Relaxed structures from a DFT study of the recoil ejection of Cl from the surface of initially bare Si(100), with buckled dimers (p(2×2)), then modified (added HCl: 5.1 per nm²)

They can include metastable forms, forms that only their symmetry keeps from distorting, and reference structures, such as a clean host or a free molecule. Many lattices were held, and may come from another functional. Learned potentials proposed many of the starting structures, and made any amorphous part.

A slab (6 Cl, 22 H and 56 Si atoms), relaxed in r2SCAN with the first 32 atoms held:
84
Lattice="10.8715 0 0 0 10.8715 0 0 0 24.9" pbc="T T F"
H 0.814 0.797 2.007
H 6.227 0.815 2
H 1.92 1.904 2.007
H 7.338 1.927 2
H 3.515 3.532 2.007
H 8.969 3.509 2
H 4.622 4.638 2.007
H 10.08 4.62 2
H 6.25 6.233 2.007
H 0.791 6.251 2
H 7.356 7.339 2.007
H 1.903 7.362 2
H 3.533 8.945 2
H 8.951 8.968 2.007
H 4.644 10.056 2
H 10.057 10.074 2.007
Si 0 0 2.928
Si 5.436 0 2.928
Si 2.718 2.718 2.928
Si 8.154 2.718 2.928
Si 0 5.436 2.928
Si 5.436 5.436 2.928
Si 2.718 8.154 2.928
Si 8.154 8.154 2.928
Si 4.077 1.359 4.287
Si 9.513 1.359 4.287
Si 1.359 4.077 4.287
Si 6.795 4.077 4.287
Si 4.077 6.795 4.287
Si 9.513 6.795 4.287
Si 1.359 9.513 4.287
Si 6.795 9.513 4.287
Si 8.15 0.013 5.643
Si 5.442 2.7 5.646
Si 10.864 2.736 5.647
Si 2.703 5.439 5.645
Si 8.157 5.423 5.643
Si 0.012 8.151 5.641
Si 5.423 8.157 5.641
Si 2.732 10.87 5.645
Si 1.384 1.389 6.969
Si 6.798 1.356 7.039
Si 4.051 4.048 6.969
Si 9.509 4.08 7.039
Si 1.355 6.798 7.029
Si 6.774 6.772 6.967
Si 4.08 9.51 7.028
Si 9.533 9.537 6.967
Si 0.042 0.039 8.304
Si 5.393 5.398 8.303
Si 8.154 8.154 8.258
Si 2.718 2.718 8.378
Si 8.153 2.718 8.418
Si 10.855 5.459 8.408
Si 2.718 8.154 8.4
Si 5.452 10.849 8.408
Si 4.062 1.34 9.733
Si 9.55 1.311 9.734
Si 1.374 4.095 9.733
Si 6.756 4.126 9.733
Si 4.105 6.764 9.71
Si 9.449 6.854 9.727
Si 1.33 9.544 9.71
Si 6.857 9.454 9.726
Si 7.64 5.951 10.942
Si 5.923 7.652 10.924
Si 10.382 8.657 10.924
Si 8.665 10.358 10.942
Si 5.681 2.466 11.005
Si 10.618 2.978 11.003
Si 2.649 5.535 11.072
Si 2.767 10.792 11.074
H 6.757 1.457 11.174
H 9.541 3.988 11.151
H 1.718 6.501 11.708
H 3.679 9.846 11.764
H 2.015 0.698 12.084
H 3.37 4.789 12.126
Cl 0.296 2.536 12.938
Cl 5.109 2.932 12.927
Cl 8.07 5.53 12.916
Cl 5.452 8.049 12.896
Cl 10.851 8.268 12.899
Cl 8.236 10.778 12.917
